Relaxed structures: F-43m GaP(110) on R-3c TeO3(01-12)

4 cells of GaP(110) on 3 of TeO3(01-12), with [001] along [01-1-1]; the film is strained by −4.7% and −4.7% in the plane and +3.0% along its normal. The learned potential PET-MAD placed the film on the substrate, for up to three pairs of terminations. DFT then relaxed up to 6 Å on each side of the interface, with the rest of the substrate held and the rest of the film rigid, and the same atoms of each slab alone.

The interface (40 Ga, 108 O, 40 P and 36 Te atoms), relaxed in r2SCAN+rVV10:
224
Lattice="0 5.1811 0 -14.6491 0 0 0 0 56" pbc="T T F"
O -12.841 4.127 7.532
O -7.958 4.127 7.532
O -3.075 4.127 7.532
O -11.181 2.418 8.703
O -6.298 2.418 8.703
O -1.415 2.418 8.703
O -10.513 5.045 8.806
O -5.63 5.045 8.806
O -0.747 5.045 8.806
Te -12.195 4.055 9.207
Te -7.312 4.055 9.207
Te -2.429 4.055 9.207
Te -9.78 1.45 9.555
Te -4.897 1.45 9.555
Te -0.014 1.45 9.555
O -13.001 0.573 9.841
O -8.118 0.573 9.841
O -3.235 0.573 9.841
O -13.738 3.06 9.936
O -8.855 3.06 9.936
O -3.972 3.06 9.936
O -11.514 3.898 11.073
O -6.631 3.898 11.073
O -1.748 3.898 11.073
O -10.563 1.294 11.24
O -5.68 1.294 11.24
O -0.796 1.294 11.24
O -13.081 2.102 12.415
O -8.198 2.102 12.415
O -3.315 2.102 12.415
O -13.793 4.711 12.399
O -8.91 4.711 12.399
O -4.027 4.711 12.399
Te -12.205 3.747 12.909
Te -7.322 3.747 12.909
Te -2.439 3.747 12.909
Te -14.645 1.151 12.988
Te -9.762 1.151 12.988
Te -4.879 1.151 12.988
O -11.33 0.186 13.463
O -6.447 0.186 13.463
O -1.564 0.186 13.463
O -10.644 2.777 13.463
O -5.761 2.777 13.463
O -0.878 2.777 13.463
O -13.963 1.013 14.739
O -9.08 1.013 14.739
O -4.197 1.013 14.739
O -12.894 3.604 14.739
O -8.011 3.604 14.739
O -3.128 3.604 14.739
O -11.33 1.84 16.014
O -6.447 1.84 16.014
O -1.564 1.84 16.014
O -10.644 4.431 16.014
O -5.761 4.431 16.014
O -0.878 4.431 16.014
Te -9.766 0.869 16.513
Te -4.883 0.869 16.513
Te 0 0.869 16.513
Te -12.208 3.459 16.513
Te -7.325 3.459 16.513
Te -2.442 3.459 16.513
O -13.772 2.487 17.012
O -8.889 2.487 17.012
O -4.005 2.487 17.012
O -13.085 5.078 17.012
O -8.202 5.078 17.012
O -3.319 5.078 17.012
O -10.453 0.724 18.287
O -5.57 0.724 18.287
O -0.687 0.724 18.287
O -11.521 3.314 18.287
O -6.638 3.314 18.287
O -1.755 3.314 18.287
O -13.085 1.551 19.562
O -8.202 1.551 19.562
O -3.319 1.551 19.562
O -13.772 4.141 19.562
O -8.889 4.141 19.562
O -4.005 4.141 19.562
Te -9.766 0.579 20.061
Te -4.883 0.579 20.061
Te 0 0.579 20.061
Te -12.208 3.17 20.061
Te -7.325 3.17 20.061
Te -2.442 3.17 20.061
O -10.644 2.198 20.559
O -5.761 2.198 20.559
O -0.878 2.198 20.559
O -11.33 4.788 20.559
O -6.447 4.788 20.559
O -1.564 4.788 20.559
O -13.963 0.434 21.835
O -9.08 0.434 21.835
O -4.197 0.434 21.835
O -12.894 3.025 21.835
O -8.011 3.025 21.835
O -3.128 3.025 21.835
O -11.33 1.261 23.11
O -6.447 1.261 23.11
O -1.564 1.261 23.11
O -10.644 3.852 23.11
O -5.761 3.852 23.11
O -0.878 3.852 23.11
Te -4.852 0.295 23.621
Te -0.001 0.29 23.598
Te -12.207 2.882 23.621
Te -7.312 2.883 23.585
Te -2.431 2.884 23.623
Te -9.759 0.283 23.66
O -13.773 1.903 24.127
O -8.901 1.946 24.101
O -13.066 4.524 24.097
O -8.171 4.498 24.136
O -3.964 1.926 24.177
O -3.3 4.48 24.191
O -6.454 2.932 25.32
O -0.691 0.206 25.39
O -11.502 2.71 25.382
O -1.771 2.734 25.446
O -10.28 0.02 25.542
O -8.1 1.24 26.41
O -13.956 3.421 26.392
O -12.757 0.718 26.649
O -5.611 0.73 26.704
O -3.066 0.76 26.944
O -4.321 3.514 26.992
Te -14.4 5.086 27.046
Te -6.739 2.355 27.077
Te -12.148 2.483 27.192
Te -2.302 2.46 27.225
Te -9.401 0.186 27.296
O -8.292 3.891 27.349
O -0.605 1.452 27.644
O -10.366 1.798 27.59
Te -4.484 5.095 28.017
O -10.663 4.502 28.441
O -14.487 4.402 28.769
O -4.532 1.677 29.02
O -6.011 4.649 29.024
O -8.411 0.96 29.145
O -12.595 1.316 29.228
O -3.114 4.615 29.213
Ga -10.433 3.604 30.061
P -8.567 2.154 30.182
P -1.324 2.017 30.374
P -12.374 2.314 30.399
Ga -6.658 3.553 30.359
P -4.821 2.171 30.528
Ga -14.333 3.619 30.45
Ga -2.972 3.551 30.718
P -10.41 4.774 32.202
Ga -8.615 1.059 32.292
Ga -4.946 0.859 32.432
Ga -12.225 1.048 32.367
P -6.836 4.743 32.368
P -14.088 4.868 32.406
Ga -1.258 1.113 32.453
P -3.037 4.83 32.592
P -8.623 2.189 34.347
Ga -10.414 3.632 34.303
P -12.225 2.224 34.379
P -4.965 2.192 34.364
Ga -14.054 3.616 34.365
Ga -6.798 3.566 34.383
P -1.231 2.247 34.453
Ga -3.107 3.528 34.456
Ga -12.255 0.987 36.366
Ga -8.592 0.987 36.366
Ga -4.93 0.987 36.366
Ga -1.268 0.987 36.366
P -14.086 4.807 36.365
P -10.424 4.807 36.365
P -6.761 4.807 36.365
P -3.099 4.807 36.365
P -12.255 2.217 38.345
P -8.592 2.217 38.345
P -4.93 2.217 38.345
P -1.268 2.217 38.345
Ga -14.086 3.577 38.345
Ga -10.423 3.577 38.345
Ga -6.761 3.577 38.345
Ga -3.099 3.577 38.345
Ga -12.255 0.987 40.325
Ga -8.592 0.987 40.325
Ga -4.93 0.987 40.325
Ga -1.268 0.987 40.325
P -14.086 4.807 40.325
P -10.424 4.807 40.325
P -6.761 4.807 40.325
P -3.099 4.807 40.325
P -12.255 2.217 42.304
P -8.592 2.217 42.304
P -4.93 2.217 42.304
P -1.268 2.217 42.304
Ga -14.086 3.577 42.304
Ga -10.423 3.577 42.304
Ga -6.761 3.577 42.304
Ga -3.099 3.577 42.304
Ga -12.255 0.966 44.249
Ga -8.592 0.966 44.249
Ga -4.93 0.966 44.249
Ga -1.268 0.966 44.249
P -14.087 4.78 44.304
P -10.425 4.78 44.304
P -6.763 4.78 44.304
P -3.1 4.78 44.304
P -12.257 2.212 46.215
P -8.595 2.212 46.215
P -4.933 2.212 46.215
P -1.27 2.212 46.215
Ga -14.087 3.583 46.352
Ga -10.425 3.583 46.352
Ga -6.763 3.583 46.352
Ga -3.1 3.583 46.352
Ga -12.259 0.599 47.849
Ga -8.596 0.599 47.849
Ga -4.934 0.599 47.849
Ga -1.272 0.599 47.849
P -14.091 4.613 48.492
P -10.428 4.613 48.492
P -6.766 4.613 48.492
P -3.104 4.613 48.492

The strained slab of F-43m GaP(110) alone (40 Ga and 40 P atoms), relaxed in r2SCAN+rVV10:
80
Lattice="0 5.1811 0 -14.6491 0 0 0 0 32" pbc="T T F"
P -12.249 2.009 6.824
P -8.586 2.009 6.824
P -4.924 2.008 6.824
P -1.262 2.009 6.824
Ga -14.08 3.18 7.474
Ga -10.418 3.18 7.474
Ga -6.755 3.18 7.474
Ga -3.094 3.18 7.474
Ga -12.249 0.998 8.971
Ga -8.586 0.998 8.971
Ga -4.924 0.998 8.971
Ga -1.262 0.998 8.971
P -14.08 4.798 9.102
P -10.417 4.798 9.102
P -6.755 4.798 9.101
P -3.093 4.798 9.101
P -12.249 2.182 11.021
P -8.587 2.182 11.021
P -4.924 2.182 11.02
P -1.262 2.182 11.021
Ga -14.08 3.555 11.076
Ga -10.418 3.555 11.076
Ga -6.756 3.555 11.076
Ga -3.093 3.555 11.076
Ga -12.249 0.978 13.03
Ga -8.587 0.978 13.03
Ga -4.925 0.978 13.03
Ga -1.262 0.978 13.03
P -14.08 4.799 13.03
P -10.418 4.799 13.03
P -6.756 4.799 13.03
P -3.094 4.799 13.03
P -12.249 2.208 15.01
P -8.587 2.208 15.01
P -4.925 2.208 15.01
P -1.262 2.208 15.01
Ga -14.08 3.569 15.01
Ga -10.418 3.569 15.01
Ga -6.756 3.569 15.01
Ga -3.093 3.569 15.01
Ga -12.249 0.978 16.989
Ga -8.587 0.978 16.989
Ga -4.925 0.978 16.989
Ga -1.262 0.978 16.989
P -14.08 4.799 16.989
P -10.418 4.799 16.989
P -6.756 4.799 16.989
P -3.094 4.799 16.989
P -12.249 2.208 18.969
P -8.587 2.208 18.969
P -4.925 2.208 18.969
P -1.262 2.208 18.969
Ga -14.08 3.569 18.969
Ga -10.418 3.569 18.969
Ga -6.756 3.569 18.969
Ga -3.093 3.569 18.969
Ga -12.249 0.958 20.913
Ga -8.587 0.958 20.913
Ga -4.925 0.958 20.913
Ga -1.262 0.958 20.913
P -14.082 4.772 20.969
P -10.42 4.772 20.969
P -6.757 4.772 20.969
P -3.095 4.772 20.969
P -12.252 2.204 22.88
P -8.59 2.204 22.88
P -4.927 2.204 22.88
P -1.265 2.204 22.88
Ga -14.082 3.575 23.016
Ga -10.419 3.575 23.016
Ga -6.757 3.575 23.016
Ga -3.095 3.575 23.016
Ga -12.253 0.59 24.513
Ga -8.591 0.59 24.513
Ga -4.929 0.59 24.513
Ga -1.266 0.59 24.513
P -14.085 4.605 25.157
P -10.423 4.605 25.157
P -6.761 4.605 25.157
P -3.098 4.605 25.157
